Relaxed crystal structures

Ba4TiIrO8 (Cmmm), relaxed in r2SCAN:
{"group": "Cmmm", "cell": {"a": 5.714, "b": 13.293, "c": 5.664}, "sites": [["Ba", "4i", 0, 0.3566, 0], ["Ba", "4j", 0, 0.1442, 0.5], ["Ti", "2a", 0, 0, 0], ["Ir", "2c", 0.5, 0, 0.5], ["O", "4i", 0, 0.1489, 0], ["O", "4j", 0, 0.3478, 0.5], ["O", "8o", 0.2451, 0, 0.2493]]}

LiLa4NiO8 (Cmmm), relaxed in r2SCAN:
{"group": "Cmmm", "cell": {"a": 5.308, "b": 12.863, "c": 5.312}, "sites": [["Li", "2a", 0, 0, 0], ["La", "4i", 0, 0.3629, 0], ["La", "4j", 0, 0.1362, 0.5], ["Ni", "2c", 0.5, 0, 0.5], ["O", "4i", 0, 0.1799, 0], ["O", "4j", 0, 0.3245, 0.5], ["O", "8o", 0.2544, 0, 0.2569]]}

Ba4FeTaO8 (Cmmm), relaxed in r2SCAN:
{"group": "Cmmm", "cell": {"a": 5.764, "b": 13.336, "c": 5.761}, "sites": [["Ba", "4i", 0, 0.3535, 0], ["Ba", "4j", 0, 0.1443, 0.5], ["Fe", "2a", 0, 0, 0], ["Ta", "2c", 0.5, 0, 0.5], ["O", "4i", 0, 0.1517, 0], ["O", "4j", 0, 0.3487, 0.5], ["O", "8o", 0.2558, 0, 0.2567]]}

Ba4FePaO8 (Cmmm), relaxed in r2SCAN:
{"group": "Cmmm", "cell": {"a": 5.956, "b": 13.509, "c": 5.918}, "sites": [["Ba", "4i", 0, 0.3492, 0], ["Ba", "4j", 0, 0.144, 0.5], ["Fe", "2a", 0, 0, 0], ["Pa", "2c", 0.5, 0, 0.5], ["O", "4i", 0, 0.1547, 0], ["O", "4j", 0, 0.3375, 0.5], ["O", "8o", 0.2435, 0, 0.2444]]}

Ba4BiFeO8 (Cmmm), relaxed in r2SCAN:
{"group": "Cmmm", "cell": {"a": 5.878, "b": 13.319, "c": 5.869}, "sites": [["Ba", "4i", 0, 0.3527, 0], ["Ba", "4j", 0, 0.1429, 0.5], ["Fe", "2a", 0, 0, 0], ["Bi", "2c", 0.5, 0, 0.5], ["O", "4i", 0, 0.1502, 0], ["O", "4j", 0, 0.3389, 0.5], ["O", "8o", 0.2454, 0, 0.2448]]}

LiLa4CoO8 (Cmmm), relaxed in r2SCAN:
{"group": "Cmmm", "cell": {"a": 5.356, "b": 12.558, "c": 5.351}, "sites": [["Li", "2a", 0, 0, 0], ["La", "4i", 0, 0.3651, 0], ["La", "4j", 0, 0.1349, 0.5], ["Co", "2c", 0.5, 0, 0.5], ["O", "4i", 0, 0.1814, 0], ["O", "4j", 0, 0.3374, 0.5], ["O", "8o", 0.2499, 0, 0.2576]]}

Ba4CeTiO8 (Cmmm), relaxed in r2SCAN:
{"group": "Cmmm", "cell": {"a": 5.952, "b": 13.408, "c": 5.958}, "sites": [["Ba", "4i", 0, 0.3517, 0], ["Ba", "4j", 0, 0.1432, 0.5], ["Ti", "2a", 0, 0, 0], ["Ce", "2c", 0.5, 0, 0.5], ["O", "4i", 0, 0.1499, 0], ["O", "4j", 0, 0.335, 0.5], ["O", "8o", 0.2357, 0, 0.2337]]}
